Relaxed structures: In0.625Ga0.375As/In0.375Al0.375Ga0.25As0.3125Sb0.6875 on In0.625Al0.375As(001)

Each layer is strained to the substrate's lattice, and an alloy is one quasirandom cell.

Bulk In0.625Ga0.375As, strained in its (001) plane (In0.625Ga0.375As), relaxed in r2SCAN+rVV10:
{"group": "Pm", "cell": {"a": 8.383, "b": 8.383, "c": 11.843, "beta": 90.0}, "sites": [["As", "1a", 0.2499, 0, 0.1873], ["As", "1a", 0.262, 0, 0.6829], ["As", "1a", 0.737, 0, 0.6964], ["As", "1a", 0.7504, 0, 0.1924], ["As", "1b", 0.2494, 0.5, 0.6738], ["As", "1b", 0.2634, 0.5, 0.1772], ["As", "1b", 0.7375, 0.5, 0.1821], ["As", "1b", 0.7495, 0.5, 0.6871], ["As", "2c", 0.5016, 0.2498, 0.4545], ["As", "2c", 0.5114, 0.2625, 0.9352], ["As", "2c", 0.988, 0.2499, 0.9253], ["As", "2c", 0.9995, 0.2629, 0.4448], ["Ga", "1a", 0.5038, 0, 0.5686], ["Ga", "1b", 0.5032, 0.5, 0.5673], ["Ga", "1b", 0.5048, 0.5, 0.0575], ["Ga", "1b", 0.9962, 0.5, 0.566], ["Ga", "2c", 0.7453, 0.2543, 0.8082], ["In", "1a", 0.5043, 0, 0.0584], ["In", "1a", 0.9953, 0, 0.5669], ["In", "1a", 0.9958, 0, 0.0578], ["In", "1b", 0.9964, 0.5, 0.0573], ["In", "2c", 0.2539, 0.2544, 0.8085], ["In", "2c", 0.2552, 0.2546, 0.3163], ["In", "2c", 0.7458, 0.2547, 0.3176]]}

Bulk In0.375Al0.375Ga0.25As0.3125Sb0.6875, strained in its (001) plane (6 Al, 5 As, 4 Ga, 6 In and 11 Sb atoms), relaxed in r2SCAN+rVV10:
32
Lattice="8.3835 0 0 0 8.3835 0 0 0 12.6716" pbc="T T T"
Al 8.36 0.127 0.656
Al 8.363 4.037 0.651
Ga 4.235 0.022 0.78
In 4.21 4.188 0.776
Sb 2.076 0.084 2.239
Sb 6.334 8.375 2.335
Sb 1.961 4.12 2.361
Sb 6.424 4.208 2.45
Al 2.07 2.061 3.933
Ga 6.318 2.051 3.925
In 1.967 6.337 4.03
Al 6.44 6.346 4.045
Sb 4.198 2.061 5.43
Sb 8.381 1.973 5.523
Sb 4.287 6.302 5.566
As 8.286 6.433 5.669
In 8.319 4.237 7.106
In 4.282 4.117 7.246
Al 8.368 8.346 7.229
In 4.172 0.052 7.333
As 6.415 0.103 8.713
As 1.939 0.025 8.78
As 6.35 4.058 8.811
Sb 2.062 4.185 8.88
Ga 6.409 2.049 10.239
In 6.321 6.299 10.167
Al 2.036 6.436 10.25
Ga 1.967 1.985 10.332
Sb 4.222 1.997 11.738
As 8.345 2.067 11.805
Sb 4.122 6.405 11.815
Sb 0.048 6.283 11.935

A superlattice of the two layers (10 Al, 30 As, 13 Ga, 25 In and 18 Sb atoms), relaxed in r2SCAN:
96
Lattice="8.3835 0 0 0 8.3835 0 0 0 36.7705" pbc="T T T"
Ga 4.199 4.193 0.715
In 8.377 4.242 0.681
In 8.364 8.324 0.736
In 4.196 8.378 0.768
As 2.196 4.208 2.143
As 6.188 4.193 2.141
As 2.08 8.364 2.292
As 6.291 8.375 2.301
In 2.121 2.14 3.77
In 6.261 2.143 3.759
In 2.14 6.239 3.805
In 6.243 6.233 3.77
As 8.368 2.206 5.284
As 8.362 6.172 5.284
As 4.207 2.094 5.371
As 4.214 6.283 5.402
Ga 4.223 0.005 6.728
Ga 4.219 4.182 6.713
Ga 8.344 4.189 6.711
In 8.335 8.381 6.715
As 2.093 4.188 7.963
As 2.196 0.001 8.075
As 6.275 4.187 8.125
As 6.171 0.001 8.241
Ga 6.239 2.136 9.549
In 2.132 6.245 9.55
Ga 6.24 6.245 9.546
In 2.133 2.136 9.554
As 8.279 2.109 10.91
As 8.28 6.276 10.912
As 4.287 6.174 11.048
As 4.288 2.209 11.054
In 8.344 0.005 12.438
Ga 4.238 4.194 12.51
In 8.349 4.19 12.483
In 4.232 8.381 12.482
As 2.196 4.19 13.905
As 2.079 0.006 13.96
As 6.198 4.196 13.984
As 6.308 8.382 14.038
In 2.126 2.109 15.513
In 6.272 2.108 15.543
In 2.103 6.279 15.498
In 6.291 6.279 15.553
As 4.2 2.028 17.116
As 0.005 2.126 17.084
As 0.017 6.266 17.102
As 4.186 6.374 17.073
Al 0.003 0.013 18.38
Al 8.368 4.188 18.449
Ga 4.216 8.37 18.489
In 4.221 4.225 18.574
Sb 2.081 0.036 19.974
Sb 6.334 8.346 20.032
Sb 1.966 4.171 20.131
Sb 6.433 4.24 20.228
Ga 6.336 2.035 21.613
Al 2.069 2.055 21.616
In 1.985 6.351 21.817
Al 6.43 6.37 21.796
Sb 4.203 2.052 23.107
Sb 0.008 1.965 23.215
Sb 4.3 6.304 23.325
As 8.28 6.44 23.4
In 8.324 4.227 24.798
In 4.288 4.089 24.949
Al 8.369 8.356 24.931
In 4.174 0.072 25.039
As 6.421 0.112 26.398
As 1.936 0.032 26.462
As 6.36 4.053 26.502
Sb 2.062 4.182 26.572
In 6.332 6.304 27.838
Ga 6.416 2.044 27.918
Al 2.027 6.445 27.922
Ga 1.96 1.977 28.008
Sb 4.223 1.982 29.383
As 8.344 2.049 29.476
Sb 4.123 6.426 29.459
Sb 0.05 6.298 29.618
Al 8.352 0.136 31.029
Al 8.37 4.025 30.955
In 4.204 4.19 31.04
Ga 4.245 0.028 31.109
Sb 2.097 0.102 32.575
Sb 1.979 4.093 32.629
Sb 6.312 0.004 32.704
Sb 6.405 4.197 32.699
Ga 6.272 2.107 34.247
Al 2.123 2.087 34.259
In 1.977 6.304 34.275
Al 6.409 6.284 34.322
Sb 8.382 2.064 35.762
Sb 4.203 2.168 35.84
Sb 4.261 6.21 35.846
As 8.294 6.307 35.855
